Relaxed surfaces of NbNaN2 (R-3m)

Miller indices refer to the conventional cell with roughly a = 3.1 Å, c = 16.9 Å. A slab's termination, or an adsorbate's site, needn't be the most stable one. Unless it was free, the lattice is the bulk crystal's, which may come from another functional.

A (10-14) slab (14 N, 7 Na and 7 Nb atoms), relaxed in r2SCAN with the first 12 atoms held:
28
Lattice="3.1261 0 0 0 6.6857 0 0 0 28.8349" pbc="T T F"
N 0 0.057 11.968
Nb 1.563 1.462 12.139
Na 1.563 4.805 12.139
N 0 2.866 12.31
N 1.563 1.519 14.246
Nb 0 2.923 14.417
Na 0 6.266 14.417
N 1.563 4.328 14.589
N 0 2.98 16.525
Na 1.563 1.042 16.696
Nb 1.563 4.385 16.696
N 0 5.79 16.867
Na 1.563 1.858 7.333
N 0 3.866 7.431
Nb 1.563 5.05 7.762
N 0 6.624 7.773
Nb 0 0.125 9.739
N 1.563 5.223 9.674
Na 0 3.335 9.893
N 1.563 1.414 9.98
Na 0 2.512 18.942
N 1.563 4.433 18.855
Nb 0 5.721 19.096
N 1.563 0.623 19.161
Nb 1.563 0.797 21.073
N 0 5.909 21.061
N 0 1.981 21.404
Na 1.563 3.988 21.502

A (10-17) slab (28 N, 14 Na and 14 Nb atoms), relaxed in r2SCAN with the first 22 atoms held:
56
Lattice="6.2523 0 0 -1.5631 8.4601 0 0 0 27.4259" pbc="T T F"
N 1.563 7.838 11.698
N 4.689 7.838 11.698
Nb 0 6.439 11.912
Nb 3.126 6.439 11.912
N 1.563 5.04 12.126
N 4.689 5.04 12.126
Na 0 3.219 12.813
Na 3.126 3.219 12.813
N 1.563 1.399 13.499
N 4.689 1.399 13.499
Nb 0 0 13.713
Nb 3.126 0 13.713
N 0 7.061 13.927
N 3.126 7.061 13.927
Na 1.563 5.241 14.613
Na 4.689 5.241 14.613
N 0 3.42 15.3
N 3.126 3.42 15.3
Nb 1.563 2.022 15.514
Nb 4.689 2.022 15.514
N 0 0.623 15.727
N 3.126 0.623 15.727
Na -0.006 5.174 7.231
N 1.537 3.733 8.147
N 4.705 3.73 8.147
N 1.577 1.006 8.574
N 4.683 1.014 8.592
Nb 0.011 2.238 8.596
Nb 3.139 2.27 8.554
Na 1.588 7.668 9.159
Na 4.667 7.656 9.161
N 0.001 5.819 9.795
N 3.128 5.818 9.86
Nb 1.566 4.508 9.951
Nb 4.67 4.509 9.955
N 3.135 2.971 10.338
N 0.013 2.953 10.369
Na 1.575 1.183 11.093
Na 4.688 1.191 11.099
Na -0.012 7.277 16.333
Na 3.128 7.269 16.327
N 1.55 5.507 17.057
N 4.68 5.489 17.088
Nb -0.003 3.952 17.475
Nb 3.145 3.952 17.471
N 1.562 2.641 17.631
N 4.687 2.642 17.566
Na -0.025 0.792 18.267
Na 3.148 0.804 18.265
Nb 1.552 6.222 18.83
N 3.132 7.446 18.834
Nb 4.676 6.19 18.872
N -0.014 7.454 18.852
N 0.026 4.727 19.279
N 3.11 4.73 19.279
Na 1.569 3.287 20.195
